Relaxed structures: Fd-3m ZrMo2(100) on C2/m Ni3Sn4(100)

3 cells of ZrMo2(100) on 4 of Ni3Sn4(100), with [011] along [001]; the film is strained by +0.4% and −3.1% in the plane and +1.1% along its normal. The learned potential PET-MAD placed the film on the substrate, for up to three pairs of terminations. DFT then relaxed up to 6 Å on each side of the interface, with the rest of the substrate held and the rest of the film rigid, and the same atoms of each slab alone.

The strained slab of Fd-3m ZrMo2(100) alone (42 Mo and 21 Zr atoms), relaxed in r2SCAN+rVV10:
63
Lattice="0 5.2005 0 -16.1625 0 0 0 0 25.6" pbc="T T F"
Mo -14.012 3.169 6.743
Mo -11.831 3.17 6.728
Mo -8.617 3.169 6.74
Mo -6.437 3.17 6.727
Mo -3.222 3.168 6.741
Mo -1.041 3.17 6.73
Zr -12.91 0.569 7.593
Zr -7.524 0.569 7.593
Zr -2.138 0.569 7.593
Mo -15.607 1.848 8.497
Mo -10.22 1.848 8.491
Mo -4.832 1.848 8.491
Mo -15.608 4.488 8.496
Mo -10.22 4.488 8.491
Mo -4.832 4.488 8.491
Zr -12.912 3.168 9.533
Zr -7.526 3.168 9.532
Zr -2.141 3.168 9.533
Mo -14.252 0.568 10.44
Mo -11.572 0.568 10.438
Mo -8.866 0.568 10.439
Mo -6.186 0.568 10.438
Mo -3.48 0.568 10.439
Mo -0.8 0.568 10.439
Zr -15.607 3.168 11.408
Zr -10.22 3.168 11.407
Zr -4.833 3.168 11.407
Mo -12.912 1.867 12.372
Mo -7.525 1.867 12.372
Mo -2.137 1.867 12.372
Mo -12.915 4.468 12.373
Mo -7.528 4.468 12.373
Mo -2.14 4.468 12.373
Zr -15.608 0.569 13.332
Zr -10.22 0.569 13.332
Zr -4.833 0.569 13.332
Mo -14.255 3.167 14.287
Mo -11.57 3.167 14.286
Mo -8.867 3.167 14.287
Mo -6.183 3.167 14.286
Mo -3.48 3.167 14.287
Mo -0.795 3.167 14.286
Zr -12.914 0.567 15.235
Zr -7.526 0.567 15.235
Zr -2.139 0.567 15.235
Mo -15.605 1.866 16.18
Mo -10.218 1.866 16.18
Mo -4.83 1.866 16.18
Mo -15.604 4.472 16.176
Mo -10.217 4.472 16.176
Mo -4.829 4.472 16.176
Zr -12.909 3.167 17.116
Zr -7.522 3.167 17.116
Zr -2.135 3.167 17.116
Mo -14.157 0.573 18.04
Mo -11.656 0.562 18.039
Mo -8.77 0.573 18.04
Mo -6.269 0.562 18.039
Mo -3.382 0.573 18.04
Mo -0.881 0.562 18.039
Zr -15.607 3.188 18.809
Zr -10.22 3.188 18.809
Zr -4.832 3.188 18.809

The interface (42 Mo, 24 Ni, 32 Sn and 21 Zr atoms), relaxed in r2SCAN+rVV10:
119
Lattice="0 5.2005 0 -16.1625 0 0 0 0 38.4" pbc="T T F"
Sn -12.124 3.753 7.243
Sn -8.084 3.753 7.243
Sn -4.043 3.753 7.243
Sn -0.003 3.753 7.243
Ni -12.122 1.063 8.028
Ni -8.081 1.063 8.028
Ni -4.041 1.063 8.028
Ni 0 1.063 8.028
Ni -14.144 4.776 8.7
Ni -10.104 4.776 8.7
Ni -6.063 4.776 8.7
Ni -2.022 4.776 8.7
Sn -14.144 2.205 8.995
Sn -10.104 2.205 8.995
Sn -6.063 2.205 8.995
Sn -2.022 2.205 8.995
Sn -12.122 4.99 10.314
Sn -8.082 4.99 10.314
Sn -4.041 4.99 10.314
Sn -0.001 4.99 10.314
Ni -14.142 3.611 11.148
Ni -10.101 3.611 11.148
Ni -6.061 3.611 11.148
Ni -2.02 3.611 11.148
Sn -12.122 2.22 11.955
Sn -8.081 2.22 11.955
Sn -4.041 2.22 11.955
Sn 0 2.22 11.955
Sn -10.175 5.154 13.129
Sn -6.061 5.174 13.109
Sn -1.947 5.154 13.129
Sn -14.142 5.098 13.152
Ni -6.061 2.596 13.614
Ni -14.142 2.499 13.728
Ni -10.16 2.534 13.674
Ni -1.962 2.534 13.674
Ni -8.102 1.115 14.383
Ni -4.019 1.115 14.383
Ni -16.108 1.008 14.507
Ni -12.177 1.008 14.507
Sn -8.154 3.713 14.882
Sn -3.968 3.713 14.882
Sn -16.116 3.627 15.037
Sn -12.168 3.627 15.037
Sn -6.061 1.477 16.023
Sn -10.178 1.448 16.102
Sn -1.943 1.448 16.102
Sn -14.142 1.24 16.238
Ni -8.11 0.17 16.763
Ni -4.011 0.17 16.763
Ni -12.02 5.072 17.092
Ni -0.101 5.072 17.093
Sn -6.061 3.97 17.406
Sn -14.142 3.882 18.247
Sn -9.079 3.75 18.332
Sn -3.042 3.75 18.332
Mo -10.255 1.204 18.89
Mo -1.867 1.204 18.89
Mo -15.535 1.318 18.928
Mo -12.748 1.317 18.928
Mo -7.269 1.137 19.031
Mo -4.853 1.137 19.03
Zr -11.535 3.863 19.974
Zr -0.587 3.863 19.974
Zr -6.061 3.797 20.237
Mo -8.774 2.5 20.922
Mo -3.348 2.501 20.921
Mo -14.142 2.573 20.913
Mo -8.777 5.145 20.915
Mo -3.344 5.145 20.915
Mo -14.142 5.198 20.899
Zr -11.474 1.244 21.85
Zr -0.647 1.244 21.85
Zr -6.061 1.219 21.938
Mo -15.487 3.845 22.846
Mo -12.796 3.846 22.846
Mo -10.128 3.835 22.826
Mo -1.993 3.835 22.826
Mo -7.434 3.82 22.886
Mo -4.687 3.82 22.886
Zr -14.142 1.238 23.798
Zr -8.774 1.23 23.797
Zr -3.346 1.23 23.797
Mo -11.449 2.534 24.77
Mo -6.062 2.534 24.77
Mo -0.674 2.534 24.77
Mo -11.446 5.133 24.769
Mo -6.059 5.133 24.769
Mo -0.671 5.133 24.769
Zr -14.141 3.835 25.73
Zr -8.754 3.835 25.73
Zr -3.366 3.835 25.73
Mo -15.492 1.232 26.683
Mo -12.789 1.232 26.685
Mo -10.104 1.232 26.683
Mo -7.401 1.232 26.685
Mo -4.716 1.232 26.683
Mo -2.014 1.232 26.685
Zr -11.447 3.833 27.633
Zr -6.06 3.833 27.633
Zr -0.672 3.833 27.633
Mo -14.138 2.537 28.573
Mo -8.751 2.537 28.573
Mo -3.363 2.537 28.573
Mo -14.139 5.131 28.578
Mo -8.752 5.131 28.578
Mo -3.364 5.131 28.578
Zr -11.443 1.232 29.514
Zr -6.056 1.232 29.514
Zr -0.668 1.232 29.514
Mo -15.577 3.828 30.436
Mo -12.691 3.839 30.438
Mo -10.19 3.828 30.436
Mo -7.304 3.839 30.438
Mo -4.802 3.828 30.436
Mo -1.916 3.839 30.438
Zr -14.141 1.253 31.207
Zr -8.754 1.253 31.207
Zr -3.366 1.253 31.207

The interface (42 Mo, 24 Ni, 32 Sn and 21 Zr atoms), relaxed in r2SCAN+rVV10:
119
Lattice="0 5.2005 0 -16.1625 0 0 0 0 38.4" pbc="T T F"
Sn -14.145 0.593 7.277
Sn -10.104 0.593 7.277
Sn -6.063 0.593 7.277
Sn -2.023 0.593 7.277
Sn -12.126 3.583 8.212
Sn -8.085 3.583 8.212
Sn -4.044 3.583 8.212
Sn -0.004 3.583 8.212
Ni -12.125 1.033 8.995
Ni -8.085 1.033 8.995
Ni -4.044 1.033 8.995
Ni -0.004 1.033 8.995
Ni -14.143 4.712 9.729
Ni -10.102 4.712 9.729
Ni -6.061 4.712 9.729
Ni -2.021 4.712 9.729
Sn -14.145 2.146 10.176
Sn -10.104 2.146 10.176
Sn -6.064 2.146 10.176
Sn -2.023 2.146 10.176
Sn -12.123 4.986 11.345
Sn -8.082 4.986 11.345
Sn -4.042 4.986 11.345
Sn -0.001 4.986 11.345
Ni -14.143 3.622 12.222
Ni -10.102 3.622 12.222
Ni -6.062 3.622 12.222
Ni -2.021 3.622 12.222
Sn -12.088 2.229 13.006
Sn -0.033 2.228 13.005
Sn -8.074 2.224 13.08
Sn -4.05 2.224 13.079
Sn -14.139 5.178 14.082
Sn -10.079 5.13 14.329
Sn -6.059 5.13 14.268
Sn -2.044 5.131 14.33
Ni -14.14 2.543 14.597
Ni -10.11 2.503 14.749
Ni -2.014 2.503 14.741
Ni -6.06 2.57 14.788
Ni -16.063 1.037 15.424
Ni -12.218 1.037 15.426
Ni -8.004 1.084 15.561
Ni -4.116 1.083 15.566
Sn -16.065 3.63 15.963
Sn -12.22 3.63 15.972
Sn -8.084 3.64 16.082
Sn -4.036 3.64 16.084
Sn -14.137 0.487 17.2
Sn -6.052 1.342 17.45
Sn -11.032 1.399 17.672
Sn -1.049 1.404 17.687
Ni -8.699 0.137 17.811
Ni -3.383 0.135 17.805
Ni -11.197 3.901 18.289
Ni -0.879 3.905 18.296
Zr -14.123 2.967 18.81
Zr -3.421 2.766 18.948
Zr -8.667 2.766 18.952
Mo -7.257 0.123 19.822
Mo -4.827 0.124 19.817
Mo -15.495 0.218 19.778
Mo -12.749 0.217 19.772
Mo -10.071 0.122 19.962
Mo -2.017 0.121 19.963
Zr -11.439 2.734 20.748
Zr -6.042 2.712 20.805
Zr -0.646 2.733 20.75
Mo -8.725 1.436 21.747
Mo -3.359 1.436 21.747
Mo -14.122 1.469 21.673
Mo -14.122 4.065 21.693
Mo -8.712 4.026 21.764
Mo -3.373 4.025 21.763
Zr -11.442 0.137 22.686
Zr -6.042 0.132 22.695
Zr -0.642 0.137 22.687
Mo -15.462 2.737 23.629
Mo -12.783 2.737 23.628
Mo -10.098 2.731 23.668
Mo -7.392 2.728 23.657
Mo -4.692 2.728 23.657
Mo -1.986 2.732 23.669
Zr -14.123 0.134 24.612
Zr -8.735 0.134 24.612
Zr -3.348 0.134 24.612
Mo -11.431 1.434 25.573
Mo -6.043 1.434 25.573
Mo -0.656 1.434 25.573
Mo -11.428 4.033 25.572
Mo -6.04 4.033 25.572
Mo -0.653 4.033 25.572
Zr -14.121 2.736 26.532
Zr -8.734 2.736 26.532
Zr -3.346 2.736 26.532
Mo -15.463 0.134 27.487
Mo -12.778 0.134 27.489
Mo -10.076 0.134 27.487
Mo -7.39 0.134 27.489
Mo -4.689 0.134 27.487
Mo -2.003 0.134 27.489
Zr -11.426 2.734 28.406
Zr -6.039 2.734 28.406
Zr -0.651 2.734 28.406
Mo -14.119 1.434 29.407
Mo -8.732 1.434 29.407
Mo -3.344 1.434 29.407
Mo -14.122 4.032 29.409
Mo -8.735 4.032 29.409
Mo -3.347 4.032 29.409
Zr -11.426 0.135 30.28
Zr -6.039 0.135 30.28
Zr -0.651 0.135 30.28
Mo -12.593 2.734 31.143
Mo -7.205 2.734 31.143
Mo -1.818 2.734 31.143
Mo -15.649 2.735 31.154
Mo -10.261 2.735 31.154
Mo -4.873 2.735 31.154

The strained slab of Fd-3m ZrMo2(100) alone (42 Mo and 21 Zr atoms), relaxed in r2SCAN+rVV10:
63
Lattice="0 5.2005 0 -16.1625 0 0 0 0 25.6" pbc="T T F"
Zr -14.124 2.782 6.732
Zr -8.736 2.782 6.732
Zr -3.349 2.782 6.732
Mo -15.558 0.18 7.512
Mo -12.689 0.178 7.512
Mo -10.171 0.18 7.512
Mo -7.301 0.178 7.512
Mo -4.783 0.18 7.512
Mo -1.914 0.178 7.512
Zr -11.43 2.778 8.477
Zr -6.042 2.778 8.477
Zr -0.655 2.778 8.477
Mo -14.123 1.475 9.382
Mo -8.736 1.475 9.382
Mo -3.349 1.475 9.382
Mo -14.123 4.081 9.383
Mo -8.736 4.081 9.383
Mo -3.348 4.081 9.383
Zr -11.429 0.177 10.344
Zr -6.042 0.177 10.344
Zr -0.654 0.177 10.344
Mo -15.467 2.776 11.313
Mo -12.78 2.777 11.313
Mo -10.079 2.776 11.313
Mo -7.393 2.777 11.313
Mo -4.692 2.776 11.313
Mo -2.005 2.777 11.313
Zr -14.123 0.176 12.267
Zr -8.736 0.176 12.267
Zr -3.348 0.176 12.267
Mo -11.431 1.476 13.228
Mo -6.044 1.476 13.228
Mo -0.656 1.476 13.228
Mo -11.428 4.076 13.227
Mo -6.041 4.076 13.227
Mo -0.653 4.076 13.227
Zr -14.122 2.778 14.187
Zr -8.734 2.778 14.187
Zr -3.347 2.778 14.187
Mo -15.464 0.176 15.143
Mo -12.778 0.176 15.144
Mo -10.077 0.176 15.143
Mo -7.391 0.176 15.144
Mo -4.689 0.176 15.143
Mo -2.003 0.176 15.144
Zr -11.427 2.777 16.061
Zr -6.039 2.777 16.061
Zr -0.652 2.777 16.061
Mo -14.12 1.477 17.062
Mo -8.732 1.477 17.062
Mo -3.345 1.477 17.062
Mo -14.123 4.075 17.064
Mo -8.735 4.075 17.064
Mo -3.348 4.075 17.064
Zr -11.427 0.178 17.935
Zr -6.039 0.178 17.935
Zr -0.652 0.178 17.935
Mo -15.649 2.777 18.809
Mo -12.593 2.776 18.798
Mo -10.261 2.777 18.809
Mo -7.206 2.776 18.798
Mo -4.874 2.777 18.809
Mo -1.818 2.776 18.798
